Relaxed surfaces of TlGaO2 (I-42d)

Miller indices refer to the conventional cell with roughly a = 5.6 Å, c = 8.1 Å. A slab's termination, or an adsorbate's site, needn't be the most stable one. Unless it was free, the lattice is the bulk crystal's, which may come from another functional.

A (001) slab (6 Ga, 12 O and 6 Tl atoms), relaxed in r2SCAN+rVV10 with the first 10 atoms held:
24
Lattice="5.6811 0 0 0 5.6811 0 0 0 26.0781" pbc="T T F"
O 0.655 1.42 11.093
O 5.026 4.261 11.093
Tl 2.841 0 12.066
Ga 0 2.841 12.066
O 4.261 2.186 13.039
O 1.42 3.495 13.039
Tl 0 0 14.012
Ga 2.841 2.841 14.012
O 2.186 1.42 14.985
O 3.495 4.261 14.985
O 2.116 1.831 7.721
Tl 5.632 2.628 7.707
Ga 2.816 0.445 8.52
O 4.593 0.369 8.765
O 1.712 4.988 9.4
Tl 2.846 2.929 10.14
Ga 0.092 5.626 10.119
Tl 5.675 2.929 15.938
Ga 2.748 5.626 15.959
O 1.129 4.988 16.678
O 3.929 0.369 17.313
Ga 0.024 0.445 17.558
O 0.724 1.831 18.357
Tl 2.89 2.628 18.372

A (112) slab (8 Ga, 16 O and 8 Tl atoms), relaxed in r2SCAN+rVV10 with the first 14 atoms held:
32
Lattice="5.5938 0 0 0 8.0343 0 0 0 25.5821" pbc="T T F"
O 1.555 4.558 10.749
O 4.352 5.484 10.749
Tl 5.418 0 11.071
Tl 2.621 2.009 11.071
Ga 5.418 4.017 11.071
Ga 2.621 6.026 11.071
O 5.041 3.476 12.791
O 2.244 6.567 12.791
O 4.264 0.541 13.544
O 1.467 1.467 13.544
Ga 2.533 0 13.867
Ga 5.33 2.009 13.867
Tl 2.533 4.017 13.867
Tl 5.33 6.026 13.867
Tl 5.407 6.405 6.704
O 1.959 6.556 7.469
O 4.397 0.372 7.922
O 1.655 1.557 8.204
Tl 2.784 4.351 8.284
Ga 2.609 7.987 8.344
Ga 5.519 1.594 8.574
O 4.932 2.74 9.808
O 2.502 7.622 10.16
O 5.041 2.673 15.539
O 1.97 7.418 15.531
O 4.159 5.507 16.228
Ga 2.414 5.878 16.277
Ga 5.148 4.051 16.792
O 1.324 4.662 17.002
Tl 4.621 0.929 17.155
O 4.48 3.141 18.207
Tl 2.413 3.575 19.098
